Relaxed structures: InAs/In0.625Al0.375As on InAs(001)

Each layer is strained to the substrate's lattice, and an alloy is one quasirandom cell.

A superlattice of the two layers (Al7As48In41), relaxed in r2SCAN:
96
Lattice="8.6069 0 0 0 8.6069 0 0 0 35.4855" pbc="T T T"
In 0.009 0 0.812
In 4.293 0 0.858
In 0.011 4.303 0.852
In 4.294 4.303 0.868
As 6.467 0 2.34
As 2.138 0 2.36
As 2.148 4.303 2.379
As 6.461 4.303 2.358
In 2.148 2.147 3.877
In 6.46 2.148 3.864
In 2.148 6.46 3.877
In 6.46 6.459 3.864
As 4.307 2.149 5.378
As 8.604 2.15 5.386
As 4.307 6.458 5.378
As 8.604 6.457 5.386
In 4.305 0 6.892
In 8.606 0 6.896
In 4.305 4.303 6.889
In 8.606 4.303 6.894
As 2.152 0 8.403
As 6.455 0 8.406
As 2.152 4.303 8.404
As 6.455 4.303 8.407
In 2.15 2.15 9.916
In 6.457 2.15 9.918
In 2.15 6.457 9.916
In 6.457 6.457 9.918
As 0.001 2.143 11.435
As 4.303 2.149 11.424
As 0.001 6.463 11.435
As 4.303 6.458 11.424
In 4.304 0 12.939
In 0 4.303 12.934
In 4.304 4.303 12.928
In -0.001 0 12.967
As 2.154 4.303 14.438
As 6.453 4.303 14.441
As 2.168 0 14.471
As 6.439 0 14.475
In 2.175 2.167 15.966
In 6.433 2.167 15.972
In 2.175 6.44 15.966
In 6.433 6.44 15.972
As 0.004 2.148 17.446
As 0.004 6.459 17.446
As 4.3 2.247 17.527
As 4.3 6.36 17.527
In 4.301 0 18.944
In 0.002 4.303 18.942
Al 4.298 4.303 18.916
In 0.004 0 18.957
As 2.27 4.303 20.338
As 6.335 4.303 20.31
As 6.451 0 20.447
As 2.156 0 20.47
In 2.197 2.191 21.923
In 6.414 2.194 21.888
In 2.197 6.416 21.923
In 6.414 6.413 21.888
As 8.589 2.265 23.364
As 8.589 6.342 23.364
As 4.327 2.153 23.492
As 4.327 6.454 23.492
Al 8.567 4.304 24.744
Al 4.341 0 24.77
In 8.557 0 24.752
Al 4.338 4.303 24.76
As 2.148 4.303 25.944
As 2.255 0 26.063
As 6.453 4.303 26.125
As 6.338 0 26.243
In 2.191 2.192 27.5
Al 6.421 2.187 27.5
In 2.191 6.415 27.5
Al 6.421 6.42 27.5
As 8.505 2.153 28.826
As 8.505 6.454 28.826
As 4.412 2.269 28.952
As 4.412 6.338 28.952
In 4.343 0 30.339
In 8.566 0 30.333
In 8.569 4.303 30.338
Al 4.345 4.303 30.366
As 2.249 4.303 31.705
As 2.15 0 31.79
As 6.358 4.303 31.798
As 6.456 0 31.885
In 2.172 2.175 33.276
In 6.439 2.176 33.341
In 2.172 6.432 33.276
In 6.439 6.431 33.341
As 0.019 2.169 34.797
As 4.286 2.155 34.841
As 0.019 6.438 34.797
As 4.286 6.451 34.841
